Relaxed surfaces of Ca3Se2S (Immm)

Miller indices refer to the conventional cell with roughly a = 4.1 Å, b = 5.9 Å, c = 12.4 Å. A slab's termination, or an adsorbate's site, needn't be the most stable one. Unless it was free, the lattice is the bulk crystal's, which may come from another functional.

A (103) slab (15 Ca, 5 S and 10 Se atoms), relaxed in r2SCAN:
30
Lattice="5.8626 0 0 -2.9313 8.7794 0 0 0 26.834" pbc="T T F"
Se 2.931 0.012 7.477
Se 2.931 5.868 7.482
S 0 2.927 7.61
Ca 2.931 2.943 7.638
Ca 0 5.788 7.615
Ca 0 0.07 7.692
Ca 0 2.882 10.445
S 0 0.004 10.493
Ca 2.931 0.017 10.455
Se 2.931 2.951 10.518
Se 0 5.863 10.498
Ca 2.931 5.916 10.512
Se 2.931 0.027 13.408
Se 0 2.934 13.426
Ca 0 5.87 13.417
S 2.931 5.87 13.417
Ca 2.931 8.737 13.358
Ca 2.931 3.002 13.476
Se 0 0.01 16.316
S 2.931 2.956 16.341
Ca 2.931 5.823 16.322
Se 0 5.877 16.336
Ca 2.931 0.078 16.389
Ca 0 2.943 16.379
Ca 2.931 2.89 19.142
Ca 0 0.017 19.196
S 2.931 0.033 19.224
Ca 0 5.952 19.219
Se 0 2.948 19.357
Se 2.931 5.871 19.352

A (010) slab (15 Ca, 5 S and 10 Se atoms), relaxed in r2SCAN:
30
Lattice="4.1357 0 0 0 12.4248 0 0 0 26.7452" pbc="T T F"
Se 2.068 2.095 7.436
Se 2.068 10.33 7.436
Ca 0 0 7.62
Ca 0 4.218 7.589
S 2.068 6.212 7.556
Ca 0 8.207 7.589
S 0 0 10.445
Ca 2.068 2.004 10.412
Ca 2.068 6.212 10.444
Ca 2.068 10.421 10.412
Se 0 4.126 10.459
Se 0 8.299 10.459
Ca 0 0 13.373
Se 2.068 2.079 13.373
Ca 0 4.211 13.373
S 2.068 6.212 13.373
Ca 0 8.213 13.373
Se 2.068 10.346 13.373
S 0 0 16.3
Ca 2.068 2.004 16.333
Se 0 4.126 16.287
Ca 2.068 6.212 16.301
Se 0 8.299 16.287
Ca 2.068 10.421 16.333
Ca 0 0 19.125
Ca 0 4.218 19.156
S 2.068 6.212 19.189
Ca 0 8.207 19.156
Se 2.068 2.095 19.31
Se 2.068 10.33 19.31
